Relaxed surfaces of PdTiO3 (R-3)

Miller indices refer to the conventional cell with roughly a = 5.2 Å, c = 14.4 Å. A slab's termination, or an adsorbate's site, needn't be the most stable one. Unless it was free, the lattice is the bulk crystal's, which may come from another functional.

A (10-14) slab (36 O, 12 Pd and 12 Ti atoms), relaxed in r2SCAN+U with the first 24 atoms held:
60
Lattice="5.1835 0 0 0 15.4383 0 0 0 22.8383" pbc="T T F"
O 1.014 1.151 8.569
O 1.014 8.87 8.569
O 4.169 5.054 8.935
O 4.169 12.773 8.935
O 3.266 2.364 9.557
O 3.266 10.083 9.557
O 1.688 5.959 9.672
O 1.688 13.678 9.672
Pd 2.592 0.236 9.902
Ti 2.592 4.092 9.906
Pd 2.592 7.955 9.902
Ti 2.592 11.811 9.906
Pd 0 1.73 10.437
Ti 0 5.593 10.432
Pd 0 9.449 10.437
Ti 0 13.312 10.432
O 0.903 3.726 10.667
O 0.903 11.445 10.667
O 4.509 7.321 10.781
O 4.509 15.04 10.781
O 3.606 4.631 11.404
O 3.606 12.35 11.404
O 1.578 0.815 11.77
O 1.578 8.535 11.77
O 1.602 1.489 6.16
O 1.602 9.208 6.16
O 0.915 6.503 6.847
O 0.915 14.222 6.847
O 4.358 2.415 6.857
O 4.358 10.134 6.856
Ti 0.245 0.577 7.062
Pd 5.178 4.501 7.102
Ti 0.245 8.296 7.062
Pd 5.178 12.22 7.102
Ti 2.7 2.08 7.486
Ti 2.7 9.799 7.486
Pd 2.766 5.913 7.568
Pd 2.765 13.632 7.568
O 3.542 0.1 7.695
O 3.542 7.819 7.695
O 2.047 3.949 7.816
O 2.046 11.668 7.816
O 0.545 5.736 12.522
O 0.545 13.456 12.523
O 4.234 1.866 12.644
O 4.234 9.585 12.644
Pd 5.01 3.772 12.77
Pd 5.009 11.491 12.771
Ti 5.076 7.605 12.853
Ti 5.075 15.325 12.853
Pd 2.597 5.184 13.236
Pd 2.597 12.903 13.236
Ti 2.346 1.389 13.277
Ti 2.347 9.109 13.276
O 1.677 3.183 13.492
O 3.418 7.27 13.482
O 1.677 10.902 13.492
O 3.417 14.989 13.482
O 0.99 0.477 14.179
O 0.99 8.196 14.179

A (10-14) slab with CO added as an adsorbate (1 C, 37 O, 12 Pd and 12 Ti atoms, net moment 2 μB), relaxed in r2SCAN+U with the first 18 atoms held:
62
Lattice="5.1835 0 0 0 15.4383 0 0 0 22.8383" pbc="T T F"
O 1.602 1.489 6.16
O 1.602 9.208 6.16
O 0.915 6.503 6.847
O 0.915 14.222 6.846
O 4.358 2.415 6.856
O 4.358 10.134 6.856
Ti 0.245 0.577 7.062
Pd 5.178 4.501 7.102
Ti 0.245 8.296 7.062
Pd 5.178 12.22 7.102
Ti 2.7 2.08 7.486
Ti 2.7 9.799 7.485
Pd 2.766 5.913 7.568
Pd 2.765 13.632 7.568
O 3.542 0.1 7.695
O 3.542 7.819 7.695
O 2.047 3.949 7.815
O 2.046 11.668 7.816
O 1.025 1.094 8.61
O 1.03 8.798 8.611
O 4.149 5.148 8.871
O 4.123 12.85 8.87
O 3.232 2.328 9.476
O 3.235 10.043 9.484
Pd 2.596 0.171 9.816
Ti 2.513 4.037 9.799
Pd 2.614 7.894 9.82
Ti 2.516 11.764 9.83
O 1.706 5.93 9.986
O 1.696 13.652 9.955
O 0.817 3.655 10.322
O 0.799 11.378 10.275
Pd 5.101 1.691 10.423
Pd 5.114 9.411 10.416
Ti 0.021 5.536 10.514
Ti 0.014 13.267 10.5
O 4.474 7.249 10.833
O 4.467 15.002 10.771
O 3.545 4.4 11.447
O 3.461 12.14 11.517
O 1.471 0.776 11.621
O 1.509 8.497 11.632
O 0.376 13.345 12.417
O 0.453 5.591 12.516
O 4.201 9.446 12.631
O 4.119 1.697 12.663
Pd 4.938 3.604 12.701
Pd 5.024 11.345 12.669
Ti 4.975 7.547 12.81
Ti 4.977 15.176 12.762
Ti 2.23 1.285 13.167
Pd 2.5 5.079 13.175
Ti 2.303 8.985 13.159
O 1.578 3.043 13.429
O 3.327 7.178 13.438
O 1.714 10.837 13.392
Pd 2.651 12.714 13.354
O 3.327 14.739 13.382
O 0.939 0.307 14.079
O 0.951 8.125 14.097
C 2.119 13.055 15.09
O 1.824 13.246 16.166

A (10-14) slab with CO added as an adsorbate (1 C, 37 O, 12 Pd and 12 Ti atoms), relaxed in r2SCAN+U with the first 18 atoms held:
62
Lattice="5.1835 0 0 0 15.4383 0 0 0 22.8383" pbc="T T F"
O 1.602 1.489 6.16
O 1.602 9.208 6.16
O 0.915 6.503 6.847
O 0.915 14.222 6.846
O 4.358 2.415 6.856
O 4.358 10.134 6.856
Ti 0.245 0.577 7.062
Pd 5.178 4.501 7.102
Ti 0.245 8.296 7.062
Pd 5.178 12.22 7.102
Ti 2.7 2.08 7.486
Ti 2.7 9.799 7.485
Pd 2.766 5.913 7.568
Pd 2.765 13.632 7.568
O 3.542 0.1 7.695
O 3.542 7.819 7.695
O 2.047 3.949 7.815
O 2.046 11.668 7.816
O 1.023 1.089 8.61
O 1.021 8.806 8.611
O 4.145 5.146 8.864
O 4.148 12.866 8.861
O 3.227 2.325 9.48
O 3.226 10.044 9.475
Pd 2.586 0.181 9.846
Ti 2.501 4.031 9.802
Pd 2.59 7.892 9.825
Ti 2.506 11.76 9.798
O 1.689 5.929 9.972
O 1.699 13.649 9.976
O 0.807 3.652 10.325
O 0.812 11.371 10.312
Pd 5.099 1.678 10.441
Pd 5.091 9.408 10.426
Ti 0.004 5.545 10.506
Ti 0.009 13.264 10.505
O 4.446 7.253 10.821
O 4.453 14.968 10.815
O 3.533 4.428 11.439
O 3.548 12.14 11.433
O 1.468 8.505 11.629
O 1.48 0.787 11.662
O 0.442 5.622 12.511
O 0.454 13.335 12.506
O 4.136 1.755 12.585
O 4.136 9.472 12.617
Pd 4.933 3.648 12.697
Pd 4.948 11.361 12.693
Ti 4.935 7.543 12.81
Ti 4.947 15.256 12.804
Ti 2.242 1.327 13.232
Pd 2.495 5.112 13.175
Ti 2.233 9.024 13.17
Pd 2.51 12.814 13.175
O 1.573 3.099 13.424
O 3.294 7.176 13.439
O 1.595 10.801 13.419
O 3.308 14.875 13.432
O 0.874 0.405 14.121
O 0.899 8.115 14.099
C 3.259 1.618 15.454
O 3.674 1.719 16.492

A (10-14) slab with CO added as an adsorbate (1 C, 37 O, 12 Pd and 12 Ti atoms, net moment 2 μB), relaxed in r2SCAN+U with the first 18 atoms held:
62
Lattice="5.1835 0 0 0 15.4383 0 0 0 22.8383" pbc="T T F"
O 1.602 1.489 6.16
O 1.602 9.208 6.16
O 0.915 6.503 6.847
O 0.915 14.222 6.846
O 4.358 2.415 6.856
O 4.358 10.134 6.856
Ti 0.245 0.577 7.062
Pd 5.178 4.501 7.102
Ti 0.245 8.296 7.062
Pd 5.178 12.22 7.102
Ti 2.7 2.08 7.486
Ti 2.7 9.799 7.485
Pd 2.766 5.913 7.568
Pd 2.765 13.632 7.568
O 3.542 0.1 7.695
O 3.542 7.819 7.695
O 2.047 3.949 7.815
O 2.046 11.668 7.816
O 1.019 1.083 8.617
O 1.008 8.805 8.618
O 4.167 12.887 8.837
O 4.141 5.144 8.87
O 3.218 2.323 9.481
O 3.222 10.015 9.46
Pd 2.581 0.153 9.833
Ti 2.488 4.029 9.801
Pd 2.577 7.898 9.824
Ti 2.532 11.771 9.831
O 1.689 13.623 9.941
O 1.68 5.925 9.991
O 0.794 3.643 10.322
Pd 5.081 1.671 10.431
Pd 5.077 9.415 10.425
O 0.854 11.353 10.423
Ti 5.176 5.536 10.512
Ti 5.17 13.24 10.494
O 4.432 7.24 10.832
O 4.436 14.956 10.854
O 3.653 12.13 11.293
O 3.513 4.404 11.45
O 1.454 0.778 11.637
O 1.449 8.518 11.65
O 0.408 5.604 12.523
O 0.498 13.334 12.54
O 4.119 9.492 12.617
O 4.084 1.708 12.659
Pd 4.905 3.617 12.703
Pd 4.94 11.382 12.721
Ti 4.91 7.543 12.804
Ti 4.868 15.236 12.832
Ti 2.176 1.289 13.192
Pd 2.461 5.087 13.177
Ti 2.209 9.008 13.192
O 1.545 3.069 13.435
O 3.259 7.204 13.433
O 1.588 10.831 13.502
Pd 2.36 12.821 13.514
O 3.24 14.807 13.491
O 0.85 0.371 14.106
O 0.865 8.116 14.104
C 3.86 12.18 14.458
O 4.391 12.038 15.471

A (10-14) slab with CO added as an adsorbate (1 C, 37 O, 12 Pd and 12 Ti atoms, net moment 2 μB), relaxed in r2SCAN+U with the first 18 atoms held:
62
Lattice="5.1835 0 0 0 15.4383 0 0 0 22.8383" pbc="T T F"
O 1.602 1.489 6.16
O 1.602 9.208 6.16
O 0.915 6.503 6.847
O 0.915 14.222 6.846
O 4.358 2.415 6.856
O 4.358 10.134 6.856
Ti 0.245 0.577 7.062
Pd 5.178 4.501 7.102
Ti 0.245 8.296 7.062
Pd 5.178 12.22 7.102
Ti 2.7 2.08 7.486
Ti 2.7 9.799 7.485
Pd 2.766 5.913 7.568
Pd 2.765 13.632 7.568
O 3.542 0.1 7.695
O 3.542 7.819 7.695
O 2.047 3.949 7.815
O 2.046 11.668 7.816
O 1.025 1.093 8.61
O 1.031 8.797 8.61
O 4.149 5.148 8.87
O 4.123 12.85 8.872
O 3.232 2.329 9.475
O 3.234 10.042 9.484
Pd 2.597 0.171 9.816
Ti 2.509 4.037 9.798
Pd 2.612 7.893 9.82
Ti 2.516 11.764 9.832
O 1.704 5.929 9.985
O 1.697 13.65 9.954
O 0.815 3.653 10.319
O 0.798 11.377 10.274
Pd 5.1 1.689 10.422
Pd 5.113 9.411 10.416
Ti 0.017 5.536 10.512
Ti 0.016 13.265 10.502
O 4.472 7.248 10.831
O 4.466 15.001 10.775
O 3.541 4.4 11.447
O 3.457 12.137 11.52
O 1.473 0.779 11.619
O 1.504 8.494 11.631
O 0.375 13.34 12.413
O 0.449 5.588 12.516
O 4.196 9.443 12.634
O 4.117 1.695 12.672
Pd 4.932 3.604 12.701
Pd 5.019 11.341 12.663
Ti 4.973 7.545 12.809
Ti 4.968 15.178 12.765
Ti 2.224 1.289 13.167
Pd 2.496 5.077 13.175
Ti 2.299 8.983 13.159
O 1.574 3.047 13.428
O 3.321 7.172 13.433
O 1.708 10.831 13.386
Pd 2.641 12.707 13.359
O 3.331 14.726 13.388
O 0.942 0.306 14.078
O 0.947 8.12 14.097
C 2.072 13.047 15.084
O 1.737 13.235 16.149

A (10-14) slab with H2O added as an adsorbate (2 H, 37 O, 12 Pd and 12 Ti atoms, net moment 2 μB), relaxed in r2SCAN+U with the first 18 atoms held:
63
Lattice="5.1835 0 0 0 15.4383 0 0 0 22.8383" pbc="T T F"
O 1.602 1.489 6.16
O 1.602 9.208 6.16
O 0.915 6.503 6.847
O 0.915 14.222 6.846
O 4.358 2.415 6.856
O 4.358 10.134 6.856
Ti 0.245 0.577 7.062
Pd 5.178 4.501 7.102
Ti 0.245 8.296 7.062
Pd 5.178 12.22 7.102
Ti 2.7 2.08 7.486
Ti 2.7 9.799 7.485
Pd 2.766 5.913 7.568
Pd 2.765 13.632 7.568
O 3.542 0.1 7.695
O 3.542 7.819 7.695
O 2.047 3.949 7.815
O 2.046 11.668 7.816
O 1.026 1.095 8.613
O 1.028 8.794 8.613
O 4.15 5.149 8.874
O 4.123 12.853 8.872
O 3.237 2.329 9.479
O 3.237 10.031 9.478
Pd 2.592 0.167 9.817
Ti 2.518 4.045 9.797
Pd 2.611 7.901 9.831
Ti 2.534 11.762 9.839
O 1.711 5.934 9.993
O 1.686 13.648 9.956
O 0.823 3.66 10.316
O 0.8 11.375 10.285
Pd 5.114 1.708 10.409
Pd 5.116 9.419 10.425
Ti 0.022 5.548 10.517
Ti 0.016 13.211 10.49
O 4.475 7.25 10.841
O 4.466 15.005 10.774
O 3.544 4.401 11.459
O 3.474 12.109 11.473
O 1.48 0.816 11.64
O 1.502 8.518 11.644
O 0.342 13.347 12.417
O 0.461 5.57 12.516
O 4.119 1.695 12.729
Pd 4.94 3.605 12.703
O 4.183 9.437 12.68
Pd 5.001 11.33 12.701
Ti 4.892 15.121 12.692
Ti 4.963 7.557 12.827
Ti 2.27 1.308 13.16
Pd 2.5 5.108 13.183
Ti 2.278 9.026 13.185
Pd 2.605 12.715 13.308
O 3.291 14.749 13.323
O 3.325 7.146 13.445
O 1.692 10.833 13.422
O 1.574 3.011 13.45
O 0.948 8.105 14.109
O 0.968 0.19 14.157
H 1.309 14.759 14.587
O 1.85 13.317 15.014
H 1.174 12.677 15.266

A (10-14) slab with H2O added as an adsorbate (2 H, 37 O, 12 Pd and 12 Ti atoms), relaxed in r2SCAN+U with the first 18 atoms held:
63
Lattice="5.1835 0 0 0 15.4383 0 0 0 22.8383" pbc="T T F"
O 1.602 1.489 6.16
O 1.602 9.208 6.16
O 0.915 6.503 6.847
O 0.915 14.222 6.846
O 4.358 2.415 6.856
O 4.358 10.134 6.856
Ti 0.245 0.577 7.062
Pd 5.178 4.501 7.102
Ti 0.245 8.296 7.062
Pd 5.178 12.22 7.102
Ti 2.7 2.08 7.486
Ti 2.7 9.799 7.485
Pd 2.766 5.913 7.568
Pd 2.765 13.632 7.568
O 3.542 0.1 7.695
O 3.542 7.819 7.695
O 2.047 3.949 7.815
O 2.046 11.668 7.816
O 1.025 1.086 8.611
O 1.018 8.804 8.613
O 4.146 5.146 8.864
O 4.142 12.863 8.866
O 3.227 2.323 9.476
O 3.223 10.038 9.476
Pd 2.594 0.167 9.822
Ti 2.507 4.039 9.8
Pd 2.588 7.892 9.826
Ti 2.51 11.758 9.816
O 1.696 5.927 9.976
O 1.687 13.644 9.973
O 0.813 3.651 10.312
O 0.807 11.365 10.322
Pd 5.095 1.69 10.42
Pd 5.086 9.4 10.43
Ti 0.007 5.543 10.507
Ti 0.004 13.243 10.513
O 4.441 7.242 10.822
O 4.455 14.97 10.819
O 3.546 4.418 11.439
O 3.523 12.135 11.44
O 1.48 0.798 11.63
O 1.459 8.491 11.633
O 0.454 5.61 12.505
O 0.434 13.33 12.502
O 4.155 1.759 12.613
O 4.122 9.453 12.623
Pd 4.953 3.643 12.694
Pd 4.93 11.341 12.695
Ti 4.928 7.525 12.816
Ti 4.949 15.257 12.782
Ti 2.26 1.31 13.161
Pd 2.505 5.091 13.184
Ti 2.222 9 13.179
Pd 2.499 12.778 13.236
O 1.603 3.072 13.423
O 3.292 7.15 13.448
O 1.551 10.748 13.447
O 3.332 14.942 13.442
O 0.941 0.344 14.111
O 0.892 8.078 14.105
H 1.466 14.327 15.001
O 1.772 13.416 15.234
H 0.981 12.918 15.47

A (10-14) slab with H2O added as an adsorbate (2 H, 37 O, 12 Pd and 12 Ti atoms), relaxed in r2SCAN+U with the first 18 atoms held:
63
Lattice="5.1835 0 0 0 15.4383 0 0 0 22.8383" pbc="T T F"
O 1.602 1.489 6.16
O 1.602 9.208 6.16
O 0.915 6.503 6.847
O 0.915 14.222 6.846
O 4.358 2.415 6.856
O 4.358 10.134 6.856
Ti 0.245 0.577 7.062
Pd 5.178 4.501 7.102
Ti 0.245 8.296 7.062
Pd 5.178 12.22 7.102
Ti 2.7 2.08 7.486
Ti 2.7 9.799 7.485
Pd 2.766 5.913 7.568
Pd 2.765 13.632 7.568
O 3.542 0.1 7.695
O 3.542 7.819 7.695
O 2.047 3.949 7.815
O 2.046 11.668 7.816
O 1.024 1.085 8.611
O 1.02 8.807 8.611
O 4.143 5.147 8.863
O 4.149 12.865 8.861
O 3.224 2.325 9.481
O 3.226 10.041 9.474
Ti 2.493 4.029 9.8
Pd 2.587 7.891 9.823
Ti 2.508 11.757 9.795
Pd 2.583 0.18 9.858
O 1.682 5.93 9.969
O 1.702 13.644 9.978
O 0.799 3.651 10.319
O 0.814 11.366 10.313
Pd 5.102 1.671 10.448
Pd 5.089 9.405 10.426
Ti 5.181 5.547 10.502
Ti 0.011 13.255 10.499
O 4.44 7.255 10.82
O 4.461 14.962 10.81
O 3.515 4.437 11.437
O 3.556 12.131 11.426
O 1.465 8.5 11.629
O 1.484 0.772 11.696
O 0.429 5.623 12.507
O 0.461 13.331 12.506
O 4.116 1.758 12.553
O 4.134 9.47 12.616
Pd 4.912 3.654 12.679
Pd 4.951 11.355 12.695
Ti 4.93 7.54 12.81
Ti 4.95 15.235 12.789
Pd 2.482 5.115 13.18
Ti 2.23 9.016 13.17
Pd 2.518 12.795 13.165
Ti 2.237 1.371 13.267
O 1.547 3.11 13.414
O 3.289 7.178 13.443
O 1.595 10.793 13.422
O 3.321 14.829 13.408
O 0.894 8.111 14.099
O 0.822 0.457 14.155
H 4.31 1.303 15.026
O 3.378 1.541 15.201
H 3.047 0.86 15.796

A (10-14) slab (36 O, 12 Pd and 12 Ti atoms), relaxed in r2SCAN+U with the first 18 atoms held:
60
Lattice="5.1835 0 0 0 15.4383 0 0 0 22.8383" pbc="T T F"
O 1.602 1.489 6.16
O 1.602 9.208 6.16
O 0.915 6.503 6.847
O 0.915 14.222 6.846
O 4.358 2.415 6.856
O 4.358 10.134 6.856
Ti 0.245 0.577 7.062
Pd 5.178 4.501 7.102
Ti 0.245 8.296 7.062
Pd 5.178 12.22 7.102
Ti 2.7 2.08 7.486
Ti 2.7 9.799 7.485
Pd 2.766 5.913 7.568
Pd 2.765 13.632 7.568
O 3.542 0.1 7.695
O 3.542 7.819 7.695
O 2.047 3.949 7.815
O 2.046 11.668 7.816
O 1.022 1.086 8.611
O 1.021 8.805 8.611
O 4.146 5.147 8.865
O 4.145 12.865 8.864
O 3.226 2.324 9.476
O 3.225 10.043 9.476
Pd 2.592 0.173 9.826
Ti 2.504 4.038 9.801
Pd 2.59 7.891 9.826
Ti 2.503 11.757 9.8
O 1.694 5.926 9.977
O 1.695 13.646 9.978
O 0.809 3.649 10.315
O 0.809 11.369 10.315
Pd 5.091 1.684 10.43
Pd 5.089 9.404 10.429
Ti 0.004 5.542 10.511
Ti 0.006 13.261 10.512
O 4.445 7.247 10.822
O 4.448 14.967 10.823
O 3.542 4.417 11.438
O 3.542 12.137 11.439
O 1.473 0.782 11.628
O 1.467 8.502 11.628
O 0.446 5.614 12.509
O 0.446 13.333 12.509
O 4.139 1.747 12.616
O 4.135 9.467 12.616
Pd 4.946 3.637 12.697
Pd 4.944 11.356 12.698
Ti 4.934 7.534 12.813
Ti 4.936 15.253 12.814
Ti 2.234 1.297 13.172
Pd 2.502 5.091 13.18
Ti 2.232 9.017 13.17
Pd 2.502 12.809 13.182
O 1.594 3.078 13.417
O 3.294 7.171 13.44
O 1.593 10.798 13.417
O 3.296 14.89 13.442
O 0.902 0.391 14.098
O 0.898 8.111 14.097
